Relaxed structures from a DFT study of CH2F2 adsorbed on bare Ir(111)

They can include metastable forms and reference structures, such as a clean host or a free molecule. Learned potentials proposed many of the starting structures, and made any amorphous part.

A slab (CF2H2Ir64), relaxed in r2SCAN+rVV10 with the first 32 atoms held:
69
Lattice="10.8437 0 0 -5.4218 9.3909 0 0 0 24" pbc="T T F"
Ir 0 1.565 5
Ir 2.711 1.565 5
Ir 5.422 1.565 5
Ir 8.133 1.565 5
Ir -1.355 3.913 5
Ir 1.355 3.913 5
Ir 4.066 3.913 5
Ir 6.777 3.913 5
Ir -2.711 6.261 5
Ir 0 6.261 5
Ir 2.711 6.261 5
Ir 5.422 6.261 5
Ir -4.066 8.608 5
Ir -1.355 8.608 5
Ir 1.355 8.608 5
Ir 4.066 8.608 5
Ir 1.355 0.783 7.213
Ir 4.066 0.783 7.213
Ir 6.777 0.783 7.213
Ir 9.488 0.783 7.213
Ir 0 3.13 7.213
Ir 2.711 3.13 7.213
Ir 5.422 3.13 7.213
Ir 8.133 3.13 7.213
Ir -1.355 5.478 7.213
Ir 1.355 5.478 7.213
Ir 4.066 5.478 7.213
Ir 6.777 5.478 7.213
Ir -2.711 7.826 7.213
Ir 0 7.826 7.213
Ir 2.711 7.826 7.213
Ir 5.422 7.826 7.213
Ir -1.35 2.344 9.392
Ir 1.361 2.345 9.393
Ir 4.072 2.345 9.393
Ir 6.783 2.344 9.392
Ir -2.705 4.692 9.394
Ir 0.005 4.691 9.391
Ir 2.716 4.692 9.393
Ir 5.427 4.692 9.393
Ir -4.06 7.04 9.394
Ir -1.35 7.04 9.395
Ir 1.362 7.041 9.391
Ir 4.071 7.04 9.393
Ir -5.417 9.388 9.392
Ir -2.705 9.387 9.394
Ir 0.006 9.388 9.394
Ir 2.717 9.388 9.392
Ir 0.005 1.562 11.564
Ir 2.716 1.563 11.564
Ir 5.427 1.563 11.564
Ir 8.138 1.562 11.564
Ir -1.349 3.909 11.564
Ir 1.36 3.91 11.565
Ir 4.072 3.91 11.565
Ir 6.782 3.909 11.564
Ir -2.709 6.256 11.566
Ir 0.01 6.255 11.562
Ir 2.716 6.258 11.565
Ir 5.426 6.257 11.564
Ir -4.063 8.607 11.563
Ir -1.351 8.609 11.566
Ir 1.362 8.605 11.564
Ir 4.072 8.605 11.564
H -0.475 6.53 14.302
F -2.456 6.404 14.571
F -1.351 8.311 14.572
C -1.27 6.991 14.9
H -1.125 6.905 15.978

A slab (CF2H2Ir64), relaxed in r2SCAN+rVV10 with the first 32 atoms held:
69
Lattice="10.8437 0 0 -5.4218 9.3909 0 0 0 24" pbc="T T F"
Ir 0 1.565 5
Ir 2.711 1.565 5
Ir 5.422 1.565 5
Ir 8.133 1.565 5
Ir -1.355 3.913 5
Ir 1.355 3.913 5
Ir 4.066 3.913 5
Ir 6.777 3.913 5
Ir -2.711 6.261 5
Ir 0 6.261 5
Ir 2.711 6.261 5
Ir 5.422 6.261 5
Ir -4.066 8.608 5
Ir -1.355 8.608 5
Ir 1.355 8.608 5
Ir 4.066 8.608 5
Ir 1.355 0.783 7.213
Ir 4.066 0.783 7.213
Ir 6.777 0.783 7.213
Ir 9.488 0.783 7.213
Ir 0 3.13 7.213
Ir 2.711 3.13 7.213
Ir 5.422 3.13 7.213
Ir 8.133 3.13 7.213
Ir -1.355 5.478 7.213
Ir 1.355 5.478 7.213
Ir 4.066 5.478 7.213
Ir 6.777 5.478 7.213
Ir -2.711 7.826 7.213
Ir 0 7.826 7.213
Ir 2.711 7.826 7.213
Ir 5.422 7.826 7.213
Ir -1.35 2.343 9.391
Ir 1.361 2.343 9.391
Ir 4.072 2.345 9.393
Ir 6.783 2.345 9.393
Ir -2.705 4.692 9.392
Ir 0.005 4.693 9.396
Ir 2.716 4.693 9.393
Ir 5.427 4.692 9.393
Ir -4.062 7.04 9.392
Ir -1.349 7.039 9.396
Ir 1.36 7.04 9.396
Ir 4.073 7.04 9.392
Ir -5.416 9.388 9.392
Ir -2.706 9.388 9.392
Ir 0.006 9.388 9.393
Ir 2.717 9.389 9.391
Ir 0.005 1.563 11.565
Ir 2.716 1.562 11.564
Ir 5.427 1.562 11.565
Ir 8.138 1.562 11.564
Ir -1.354 3.907 11.563
Ir 1.364 3.906 11.563
Ir 4.071 3.91 11.566
Ir 6.783 3.91 11.565
Ir -2.709 6.257 11.563
Ir 0.005 6.259 11.571
Ir 2.72 6.257 11.563
Ir 5.427 6.258 11.564
Ir -4.061 8.605 11.564
Ir -1.351 8.609 11.563
Ir 1.362 8.608 11.563
Ir 4.071 8.605 11.564
F 0.013 6.276 14.364
H -0.933 4.524 14.616
H 0.895 4.489 14.605
C -0.007 5.019 14.924
F 0.003 5.172 16.266

A slab (CF2H2Ir64), relaxed in rev-vdW-DF2 with the first 32 atoms held:
69
Lattice="10.9141 0 0 -5.4571 9.4519 0 0 0 24.156" pbc="T T F"
Ir 0 1.575 5.033
Ir 2.729 1.575 5.033
Ir 5.457 1.575 5.033
Ir 8.186 1.575 5.033
Ir -1.364 3.938 5.033
Ir 1.364 3.938 5.033
Ir 4.092 3.938 5.033
Ir 6.821 3.938 5.033
Ir -2.729 6.302 5.033
Ir 0 6.302 5.033
Ir 2.729 6.302 5.033
Ir 5.457 6.302 5.033
Ir -4.092 8.664 5.033
Ir -1.364 8.664 5.033
Ir 1.364 8.664 5.033
Ir 4.092 8.664 5.033
Ir 1.364 0.788 7.26
Ir 4.092 0.788 7.26
Ir 6.821 0.788 7.26
Ir 9.55 0.788 7.26
Ir 0 3.15 7.26
Ir 2.729 3.15 7.26
Ir 5.457 3.15 7.26
Ir 8.186 3.15 7.26
Ir -1.364 5.514 7.26
Ir 1.364 5.514 7.26
Ir 4.092 5.514 7.26
Ir 6.821 5.514 7.26
Ir -2.729 7.877 7.26
Ir 0 7.877 7.26
Ir 2.729 7.877 7.26
Ir 5.457 7.877 7.26
Ir -1.36 2.36 9.454
Ir 1.369 2.36 9.454
Ir 4.097 2.36 9.454
Ir 6.826 2.36 9.454
Ir -2.724 4.723 9.453
Ir 0.005 4.723 9.454
Ir 2.733 4.724 9.455
Ir 5.462 4.724 9.453
Ir -4.088 7.086 9.453
Ir -1.361 7.087 9.452
Ir 1.369 7.086 9.454
Ir 4.098 7.087 9.454
Ir -5.452 9.449 9.453
Ir -2.724 9.449 9.453
Ir 0.005 9.449 9.453
Ir 2.733 9.449 9.454
Ir 0.003 1.573 11.64
Ir 2.733 1.573 11.64
Ir 5.461 1.573 11.64
Ir 8.189 1.573 11.64
Ir -1.361 3.936 11.64
Ir 1.368 3.935 11.64
Ir 4.098 3.935 11.639
Ir 6.825 3.936 11.64
Ir -2.725 6.299 11.64
Ir 0.002 6.3 11.638
Ir 2.734 6.3 11.64
Ir 5.461 6.299 11.64
Ir -4.089 8.662 11.64
Ir -1.36 8.662 11.64
Ir 1.368 8.663 11.64
Ir 4.097 8.662 11.64
H 0.42 6.055 14.473
F 1.274 4.279 14.905
F 2.384 6.205 14.908
C 1.167 5.623 15.162
H 0.927 5.76 16.226

A slab (CF2H2Ir64), relaxed in vdW-DF2 with the first 32 atoms held:
69
Lattice="11.2731 0 0 -5.6365 9.7628 0 0 0 24.9504" pbc="T T F"
Ir 0 1.627 5.198
Ir 2.818 1.627 5.198
Ir 5.637 1.627 5.198
Ir 8.455 1.627 5.198
Ir -1.409 4.068 5.198
Ir 1.409 4.068 5.198
Ir 4.227 4.068 5.198
Ir 7.045 4.068 5.198
Ir -2.818 6.509 5.198
Ir 0 6.509 5.198
Ir 2.818 6.509 5.198
Ir 5.637 6.509 5.198
Ir -4.227 8.949 5.198
Ir -1.409 8.949 5.198
Ir 1.409 8.949 5.198
Ir 4.227 8.949 5.198
Ir 1.409 0.814 7.499
Ir 4.227 0.814 7.499
Ir 7.045 0.814 7.499
Ir 9.864 0.814 7.499
Ir 0 3.254 7.499
Ir 2.818 3.254 7.499
Ir 5.637 3.254 7.499
Ir 8.455 3.254 7.499
Ir -1.409 5.695 7.499
Ir 1.409 5.695 7.499
Ir 4.227 5.695 7.499
Ir 7.045 5.695 7.499
Ir -2.818 8.136 7.499
Ir 0 8.136 7.499
Ir 2.818 8.136 7.499
Ir 5.637 8.136 7.499
Ir 0.001 -0.001 9.76
Ir 5.638 -0.001 9.76
Ir 8.456 -0.001 9.76
Ir -1.408 2.44 9.761
Ir 1.41 2.44 9.76
Ir 4.229 2.439 9.76
Ir 7.047 2.44 9.76
Ir -2.817 4.881 9.76
Ir 0.002 4.88 9.76
Ir 2.819 4.881 9.761
Ir 5.638 4.881 9.76
Ir -4.225 7.322 9.759
Ir -1.409 7.322 9.757
Ir 1.411 7.321 9.76
Ir 4.229 7.322 9.76
Ir -2.817 9.762 9.76
Ir 0.002 1.626 12.022
Ir 2.821 1.626 12.022
Ir 5.639 1.626 12.022
Ir 8.457 1.626 12.023
Ir -1.408 4.067 12.023
Ir 1.41 4.065 12.021
Ir 4.231 4.066 12.021
Ir 7.048 4.067 12.022
Ir -2.816 6.507 12.022
Ir 0 6.509 12.021
Ir 2.822 6.509 12.021
Ir 5.639 6.507 12.022
Ir -4.226 8.948 12.022
Ir -1.407 8.947 12.022
Ir 1.411 8.949 12.023
Ir 4.23 8.949 12.022
H 0.597 6.188 15.122
F 1.462 4.379 15.393
F 2.6 6.327 15.375
C 1.387 5.732 15.72
H 1.255 5.819 16.796
